Relaxed crystal structures

CsInMo2O8 (P-3m1), relaxed in r2SCAN:
{"group": "P-3m1", "cell": {"a": 5.88, "c": 8.112}, "sites": [["In", "1a", 0, 0, 0], ["Cs", "1b", 0, 0, 0.5], ["Mo", "2d", "1/3", "2/3", 0.2256], ["O", "2d", "1/3", "2/3", 0.4377], ["O", "6i", 0.1673, 0.8327, 0.158]]}

In2BP3O12 (P63/m), relaxed in r2SCAN:
{"group": "P6_3/m", "cell": {"a": 8.206, "c": 7.8}, "sites": [["In", "4f", "1/3", "2/3", 0.0447], ["B", "2a", 0, 0, 0.25], ["P", "6h", 0.3501, 0.3085, 0.25], ["O", "6h", 0.1266, 0.1878, 0.25], ["O", "6h", 0.3886, 0.5131, 0.25], ["O", "12i", 0.4192, 0.265, 0.0866]]}

In2Ge3Te3O18 (P321), relaxed in r2SCAN:
{"group": "P321", "cell": {"a": 8.713, "c": 4.682}, "sites": [["In", "2d", "1/3", "2/3", -0.0066], ["Ge", "3f", 0.3313, 0, 0.5], ["Te", "3f", 0.6721, 0, 0.5], ["O", "6g", 0.2538, 0.1226, 0.28], ["O", "6g", 0.5685, 0.7835, 0.268], ["O", "6g", 0.9088, 0.4529, 0.2791]]}

In2Ge3Te3O18 (P321), relaxed in HSE06:
{"group": "P321", "cell": {"a": 8.692, "c": 4.698}, "sites": [["In", "2d", "1/3", "2/3", -0.0056], ["Ge", "3f", 0.3311, 0, 0.5], ["Te", "3f", 0.6713, 0, 0.5], ["O", "6g", 0.2548, 0.1237, 0.2829], ["O", "6g", 0.5684, 0.7843, 0.2694], ["O", "6g", 0.9085, 0.4528, 0.2812]]}

In2Ge3Te3O18 (R32), relaxed in r2SCAN:
{"group": "R32", "cell": {"a": 8.719, "c": 14.085}, "sites": [["In", "6c", 0, 0, 0.3305], ["Ge", "9e", 0.6687, 0, 0.5], ["Te", "9e", 0.3301, 0, 0.5], ["O", "18f", 0.7473, 0.8772, 0.0961], ["O", "18f", 0.4253, 0.214, 0.0924], ["O", "18f", 0.0969, 0.5501, 0.0879]]}

In2Ge3Te3O18 (P321), relaxed in r2SCAN:
{"group": "P321", "cell": {"a": 8.564, "c": 4.416}, "sites": [["In", "2d", "1/3", "2/3", 0.5111], ["Te", "3e", 0.3307, 0, 0], ["Ge", "3f", 0.7065, 0, 0.5], ["O", "6g", 0.1199, 0.8919, 0.7563], ["O", "6g", 0.4553, 0.908, 0.7551], ["O", "6g", 0.2059, 0.7808, 0.2542]]}

In2Ge3Te3O18 (P-3c1), relaxed in r2SCAN:
{"group": "P-3c1", "cell": {"a": 8.713, "c": 9.36}, "sites": [["In", "4d", "1/3", "2/3", -0.0033], ["Ge", "6f", 0.3315, 0, 0.25], ["Te", "6f", 0.6723, 0, 0.25], ["O", "12g", 0.2538, 0.1224, 0.14], ["O", "12g", 0.5685, 0.7833, 0.134], ["O", "12g", 0.9088, 0.453, 0.1395]]}
